Relaxed structures: Fm-3m K2PdCl6(110) on P42/mnm SnO2(110)

1 cell of K2PdCl6(110) on 3 of SnO2(110), with [1-10] along [1-10]; the film is strained by −0.1% and −1.2% in the plane and +0.7% along its normal. The learned potential PET-MAD placed the film on the substrate, for up to three pairs of terminations. DFT then relaxed up to 6 Å on each side of the interface, with the rest of the substrate held and the rest of the film rigid, and the same atoms of each slab alone.

The interface (42 Cl, 14 K, 72 O, 7 Pd and 36 Sn atoms), relaxed in r2SCAN+rVV10:
171
Lattice="0 6.7203 0 -9.6145 0 0 0 0 60.48" pbc="T T F"
O -6.411 0 7.934
O -3.206 0 7.934
O -0.001 0 7.934
O -8.012 2.111 9.107
O -4.807 2.111 9.107
O -1.602 2.111 9.107
O -8.013 4.6 9.104
O -4.808 4.6 9.104
O -1.603 4.6 9.104
Sn -8.012 6.716 9.099
Sn -4.808 6.716 9.099
Sn -1.603 6.716 9.099
Sn -6.411 3.356 9.369
Sn -3.206 3.356 9.369
Sn -0.001 3.356 9.369
O -9.613 6.716 10.547
O -6.408 6.716 10.547
O -3.203 6.716 10.547
O -6.41 3.359 11.362
O -3.205 3.359 11.362
O -0.001 3.359 11.362
O -8.012 1.313 12.64
O -4.807 1.313 12.64
O -1.602 1.313 12.64
O -8.012 5.403 12.641
O -4.807 5.403 12.641
O -1.603 5.403 12.641
Sn -6.41 6.718 12.593
Sn -3.205 6.718 12.593
Sn 0 6.718 12.593
Sn -8.012 3.358 12.682
Sn -4.808 3.358 12.682
Sn -1.603 3.358 12.682
O -6.41 3.36 13.939
O -3.205 3.36 13.939
O 0 3.36 13.939
O -6.41 0 14.687
O -3.205 0 14.687
O 0 0 14.687
Sn -8.012 0 15.993
Sn -4.807 0 15.993
Sn -1.602 0 15.993
O -8.012 2.054 15.993
O -4.807 2.054 15.993
O -1.602 2.054 15.993
Sn -6.41 3.36 15.993
Sn -3.205 3.36 15.993
Sn 0 3.36 15.993
O -8.012 4.666 15.993
O -4.807 4.666 15.993
O -1.602 4.666 15.993
O -6.41 0 17.299
O -3.205 0 17.299
O 0 0 17.299
O -6.41 3.36 18.047
O -3.205 3.36 18.047
O 0 3.36 18.047
Sn -6.41 0 19.353
Sn -3.205 0 19.353
Sn 0 0 19.353
O -8.012 1.306 19.353
O -4.807 1.306 19.353
O -1.602 1.306 19.353
Sn -8.012 3.36 19.353
Sn -4.807 3.36 19.353
Sn -1.602 3.36 19.353
O -8.012 5.414 19.353
O -4.807 5.414 19.353
O -1.602 5.414 19.353
O -6.41 3.36 20.659
O -3.205 3.36 20.659
O 0 3.36 20.659
O -6.41 0 21.407
O -3.205 0 21.407
O 0 0 21.407
Sn -4.807 0.012 22.644
Sn -8.022 0.005 22.702
Sn -1.592 0.005 22.702
O -8.003 2.05 22.683
O -1.611 2.05 22.683
O -4.807 2.057 22.662
Sn -6.403 3.359 22.742
Sn -3.211 3.359 22.742
Sn 0 3.354 22.728
O -8.004 4.678 22.728
O -4.807 4.683 22.727
O -1.61 4.678 22.728
O 0 0.034 24.045
O -6.384 0.058 23.976
O -3.231 0.058 23.977
O 0 3.279 24.742
O -6.366 3.288 24.793
O -3.248 3.288 24.793
Sn -6.406 0.021 25.958
Sn -3.209 0.021 25.959
O -7.949 5.442 25.996
O -1.665 5.442 25.996
Sn -7.976 3.35 26.132
Sn -1.638 3.35 26.133
Sn 0 6.657 26.113
O -4.808 5.479 26.198
O -8.008 1.244 26.268
O -1.607 1.244 26.267
O -4.808 1.26 26.3
Sn -4.807 3.372 26.282
O 0 3.567 27.233
O -6.439 3.416 27.435
O -3.176 3.416 27.436
Cl 0 5.771 28.575
Cl -0.01 2.175 29.147
K -7.146 3.656 30.333
K -2.494 3.65 30.329
Cl -7.294 0.337 30.447
Cl -2.354 0.327 30.416
Pd -0.016 0.351 30.488
Cl -0.019 5.09 31.81
Cl -4.814 2.003 32.121
Cl -4.822 5.258 32.104
Cl -0.03 1.667 32.367
K -7.222 0.214 33.82
K -2.437 0.213 33.82
Cl -7.143 3.624 33.769
Pd -4.824 3.632 33.776
Cl -2.505 3.635 33.78
Cl -4.822 2.003 35.43
Cl -4.832 5.274 35.428
Cl -0.02 1.91 35.561
Cl -0.02 5.364 35.557
Cl -7.312 0.271 37.207
Cl -2.34 0.274 37.209
Pd -0.019 0.276 37.207
K -7.224 3.635 37.207
K -2.431 3.637 37.206
Cl -0.025 1.913 38.853
Cl -0.015 5.363 38.855
Cl -4.827 2.004 38.982
Cl -4.827 5.27 38.986
K -7.238 0.277 40.631
K -2.417 0.275 40.632
Cl -7.147 3.634 40.634
Pd -4.826 3.636 40.632
Cl -2.505 3.631 40.632
Cl -4.822 2.003 42.28
Cl -4.832 5.274 42.278
Cl -0.02 1.91 42.411
Cl -0.02 5.364 42.407
Cl -7.312 0.271 44.057
Cl -2.34 0.274 44.059
Pd -0.019 0.276 44.057
K -7.224 3.635 44.057
K -2.431 3.637 44.056
Cl -0.025 1.913 45.703
Cl -0.015 5.363 45.705
Cl -4.827 2.004 45.832
Cl -4.827 5.27 45.836
K -7.25 0.277 47.467
K -2.406 0.275 47.464
Cl -7.147 3.631 47.464
Pd -4.826 3.636 47.487
Cl -2.506 3.636 47.465
Cl -0.016 1.887 49.22
Cl -4.829 2.013 49.157
Cl -4.833 5.257 49.159
Cl -0.017 5.378 49.215
K -7.415 3.635 50.731
K -2.246 3.635 50.719
Cl -7.31 0.268 50.897
Cl -2.349 0.271 50.875
Pd -0.024 0.271 50.903
Cl -0.032 1.922 52.514
Cl -0.036 5.337 52.51

The strained slab of Fm-3m K2PdCl6(110) alone (42 Cl, 14 K and 7 Pd atoms), relaxed in r2SCAN+rVV10:
63
Lattice="0 6.7203 0 -9.6145 0 0 0 0 38.4" pbc="T T F"
Cl -0.026 1.929 7.34
Cl -0.026 5.325 7.341
Pd -0.022 0.268 8.944
Cl -7.308 0.268 8.96
Cl -2.351 0.267 8.973
K -7.44 3.629 9.099
K -2.216 3.629 9.105
Cl -0.018 1.887 10.634
Cl -0.016 5.369 10.635
Cl -4.826 2.007 10.684
Cl -4.832 5.252 10.682
K -7.246 0.27 12.347
K -2.406 0.271 12.349
Pd -4.827 3.631 12.347
Cl -7.147 3.626 12.367
Cl -2.507 3.635 12.365
Cl -4.821 1.996 13.998
Cl -4.83 5.267 13.996
Cl -0.018 1.904 14.129
Cl -0.018 5.358 14.125
Cl -7.31 0.265 15.776
Cl -2.338 0.268 15.777
Pd -0.017 0.269 15.775
K -7.222 3.629 15.775
K -2.429 3.631 15.774
Cl -0.023 1.907 17.421
Cl -0.013 5.356 17.423
Cl -4.825 1.998 17.55
Cl -4.825 5.264 17.555
K -7.236 0.271 19.2
K -2.415 0.269 19.201
Cl -7.145 3.628 19.202
Pd -4.825 3.629 19.2
Cl -2.503 3.625 19.201
Cl -4.821 1.996 20.848
Cl -4.83 5.267 20.846
Cl -0.018 1.904 20.98
Cl -0.018 5.358 20.975
Cl -7.31 0.265 22.626
Cl -2.338 0.268 22.627
Pd -0.017 0.269 22.625
K -7.222 3.629 22.625
K -2.429 3.631 22.625
Cl -0.023 1.907 24.271
Cl -0.013 5.356 24.273
Cl -4.825 1.998 24.4
Cl -4.825 5.264 24.404
K -7.248 0.271 26.035
K -2.404 0.269 26.032
Cl -7.145 3.625 26.032
Cl -2.504 3.629 26.033
Pd -4.825 3.629 26.055
Cl -4.827 2.007 27.725
Cl -4.831 5.251 27.727
Cl -0.014 1.881 27.788
Cl -0.015 5.371 27.784
K -7.413 3.629 29.299
K -2.244 3.629 29.287
Cl -2.347 0.265 29.443
Cl -7.308 0.262 29.465
Pd -0.022 0.265 29.472
Cl -0.03 1.916 31.082
Cl -0.034 5.331 31.078
